Relaxed surfaces of CBaMgAl4Se6 (F-43m)

Miller indices refer to the conventional cell with roughly a = 10.5 Å. A slab's termination, or an adsorbate's site, needn't be the most stable one. Unless it was free, the lattice is the bulk crystal's, which may come from another functional.

A (110) slab (12 Al, 3 Ba, 3 C, 3 Mg and 18 Se atoms), relaxed in r2SCAN with the first 17 atoms held:
39
Lattice="7.4711 0 0 0 10.5657 0 0 0 27.0471" pbc="T T F"
Se 1.848 2.641 11.636
Se 5.624 2.641 11.636
Se 1.888 7.924 11.676
Se 5.583 7.924 11.676
Al 0 9.414 11.895
C 0 0 13.524
Al 1.628 1.151 13.524
Al 5.843 1.151 13.524
Ba 0 5.283 13.524
Se 3.736 5.311 13.524
Mg 3.736 7.924 13.524
Se 3.736 10.537 13.524
Al 0 9.414 15.152
Se 1.848 2.641 15.412
Se 5.624 2.641 15.412
Se 1.888 7.924 15.371
Se 5.583 7.924 15.371
Se 5.354 2.231 7.872
Se 3.65 7.973 8.163
Al 5.055 4.239 8.84
Se 7.166 5.604 8.995
Mg 7.235 2.112 9.706
Al 2.408 6.563 9.651
Al 5.145 6.784 9.658
Se 0.214 10.259 9.662
C 3.839 5.258 9.933
Ba 3.696 0.018 10.052
Al 3.715 4.124 11.492
Al 3.756 4.124 15.555
Ba 3.775 0.018 16.995
C 3.632 5.258 17.115
Mg 0.236 2.112 17.341
Al 5.063 6.563 17.396
Al 2.326 6.784 17.389
Se 7.257 10.259 17.385
Se 0.306 5.604 18.052
Al 2.416 4.239 18.207
Se 3.821 7.973 18.884
Se 2.117 2.231 19.176

A (110) slab (12 Al, 3 Ba, 3 C, 3 Mg and 18 Se atoms), relaxed in r2SCAN with the first 13 atoms held:
39
Lattice="7.4711 0 0 0 10.5657 0 0 0 25.3786" pbc="T T F"
Al 3.736 4.132 11.636
Se 1.848 2.641 11.855
Se 5.624 2.641 11.855
Se 1.888 7.924 11.895
Se 5.583 7.924 11.895
Al 0 9.414 12.115
C 0 0 13.743
Al 1.628 1.151 13.743
Al 5.843 1.151 13.743
Ba 0 5.283 13.743
Se 3.736 5.311 13.743
Mg 3.736 7.924 13.743
Se 3.736 10.537 13.743
Se 1.946 2.582 7.968
Se 5.525 2.582 7.968
Se 2.042 7.857 8.015
Se 5.429 7.857 8.015
Al 3.736 3.835 8.677
Al 0 8.658 8.66
Ba 3.736 0.161 9.373
Mg 0 2.815 9.571
Al 2.125 6.406 9.94
Al 5.346 6.406 9.94
Se 0 0.012 10.01
C 3.736 5.269 10.045
Se 0 5.3 10.321
Al 0 9.625 15.509
Se 1.891 2.619 15.706
Se 5.58 2.619 15.706
Al 3.736 4.147 15.81
Se 1.87 8.034 15.806
Se 5.601 8.034 15.806
Ba 3.736 0.061 16.943
Al 2.109 6.147 17.207
Al 5.362 6.147 17.207
Mg 0 2.563 17.34
C 3.736 5.257 17.366
Se 0 0.06 17.755
Se 0 5.221 17.994

A (111) slab (8 Al, 2 Ba, 2 C, 2 Mg and 12 Se atoms), relaxed in r2SCAN with the first 10 atoms held:
26
Lattice="7.4711 0 0 -3.7355 6.4702 0 0 0 27.5313" pbc="T T F"
Se 0 2.133 12.023
C 3.736 2.157 12.006
Se -1.888 5.403 12.023
Se 1.888 5.403 12.023
Mg 0 0 13.531
Al 3.736 2.157 14
Se 1.848 1.067 15.04
Se 5.624 1.067 15.04
Se 3.736 4.337 15.04
Ba 0 4.313 15.056
Se 3.736 0.132 8.866
Se 1.982 3.169 8.866
Se 5.489 3.169 8.866
Al 0 4.313 9.003
Ba 0 0 9.435
Al 3.736 0.314 11.322
Al 2.14 3.078 11.322
Al 5.331 3.078 11.322
Al 1.569 0.906 17.499
Al 5.902 0.906 17.499
Al 3.736 4.658 17.499
C 0 0 17.961
Se 3.736 0.079 18.194
Se 1.936 3.196 18.194
Se 5.535 3.196 18.194
Mg 0 4.313 19.086

A (331) slab (20 Al, 5 Ba, 5 C, 5 Mg and 30 Se atoms), relaxed in r2SCAN with the first 26 atoms held:
65
Lattice="7.4711 0 0 3.7355 16.2829 0 0 0 27.3026" pbc="T T F"
Mg 7.471 1.714 11.505
Al 7.471 8.79 12.003
Se 1.888 7.289 12.131
Se 5.583 7.289 12.131
Ba 7.471 15.426 12.111
Se 3.736 15.454 12.105
Al 3.736 3.538 12.748
Al 5.843 11.404 13.059
Al 9.099 11.404 13.059
Se 1.848 2.138 13.303
Se 5.624 2.138 13.303
Se 3.736 10.256 13.33
C 7.471 10.284 13.323
Mg 3.736 7.713 13.929
Al 3.736 14.789 14.426
Ba 7.471 5.142 14.535
Se 3.736 5.17 14.528
Se 5.624 13.288 14.555
Se 9.319 13.288 14.555
Al 7.471 9.537 15.172
Al 1.628 1.121 15.483
Al 5.843 1.121 15.483
C 0 0 15.747
Se 1.888 8.137 15.727
Se 5.583 8.137 15.727
Se 7.471 16.255 15.754
Se 7.474 14.489 7.908
Se 5.391 6.362 8.351
Se 2.062 6.483 8.39
Al 9.585 15.508 8.543
Al 5.355 15.552 8.52
C 3.747 14.625 8.593
Al 7.432 7.291 8.755
Se 1.732 1.533 9.202
Mg 7.531 12.196 9.215
Se 5.595 1.388 9.459
Se 7.295 9.513 9.542
Al 3.675 2.687 9.838
Ba 3.76 9.145 10.135
Al 3.77 13.831 10.331
Al 2.093 5.399 10.583
Al 5.355 5.382 10.58
Se 9.512 12.203 10.707
Se 5.712 12.524 10.85
C 3.718 4.292 10.885
Se 7.465 4.297 10.993
Mg 7.463 13.764 16.62
Se 1.72 3.158 16.711
Al 3.702 4.551 16.907
Se 7.538 11.143 16.953
Se 5.402 2.837 17.138
Ba 3.66 11.327 17.512
Al 3.757 15.599 17.683
C 3.702 6.047 18.008
Al 2.115 7.063 18.011
Al 5.284 7.07 18.01
Se 7.428 5.881 18.241
Se 5.519 14.063 18.278
Se 9.372 14.206 18.328
Mg 7.472 3.269 18.552
Al 7.445 9.602 18.735
Ba 3.594 0.333 19.055
Se 0.292 0.954 19.519
Se 5.375 9.039 19.483
Se 9.482 8.99 19.532

A (211) slab (20 Al, 5 Ba, 5 C, 5 Mg and 30 Se atoms), relaxed in r2SCAN with the first 20 atoms held:
65
Lattice="7.4711 0 0 0 18.3004 0 0 0 26.5836" pbc="T T F"
Se 1.888 3.067 12.237
Se 5.583 3.067 12.237
Se 1.848 12.184 12.213
Se 5.624 12.184 12.213
Al 2.107 0.665 12.364
Al 5.364 0.665 12.364
Al 0 6.765 13.027
C 3.736 0 13.303
Mg 3.736 4.575 13.303
Se 0 9.167 13.28
Ba 3.736 9.15 13.303
Al 3.736 16.306 13.303
Se 0 18.284 13.327
Se 1.888 6.084 14.37
Se 5.583 6.084 14.37
Se 1.848 15.267 14.393
Se 5.624 15.267 14.393
Al 1.628 12.865 14.52
Al 5.843 12.865 14.52
Al 3.736 0.665 15.183
Se 2.356 14.999 7.175
Se 2.182 5.755 7.951
Al 2.37 13.037 8.299
Se 6.299 15.171 8.336
Se 0.297 11.794 8.562
Al 5.691 12.998 8.625
Mg 4.009 16.075 8.722
Se 7.238 3.262 8.829
C 3.949 12.21 9.163
Ba 3.589 3.292 9.327
Se 5.918 9.029 9.402
Al 3.917 10.288 9.429
Al 7.316 1.098 9.598
Se 1.86 0.03 9.945
Se 5.324 0 9.985
Al 1.72 6.639 9.993
Se 2.1 9.103 10.233
Al 5.944 6.918 10.477
Mg 0.084 10.62 11.014
Al 3.741 12.936 11.021
Al 7.453 4.168 11.091
C 0.106 6.141 11.121
Se 3.445 15.315 11.103
Se 3.87 6.134 11.189
Ba 0.003 15.406 11.456
Se 3.77 12.004 15.265
Ba 0.008 2.858 15.448
Se 3.539 3.069 15.444
C 0.014 12.22 15.436
Al 7.423 10.234 15.556
Mg 7.4 16.848 15.855
Se 1.883 9.127 16.42
Se 1.882 0.096 16.594
Se 5.601 0.276 16.581
Al 1.961 6.731 16.755
Al 5.482 6.856 16.78
Se 5.608 9.306 16.831
Al 3.812 4.551 17.158
Al 0.389 13.123 17.16
Ba 3.695 15.702 17.317
C 3.733 6.34 17.431
Mg 3.462 10.776 17.47
Se 7.436 5.717 17.689
Se 6.918 15.117 17.848
Se 2.224 12.726 18.56
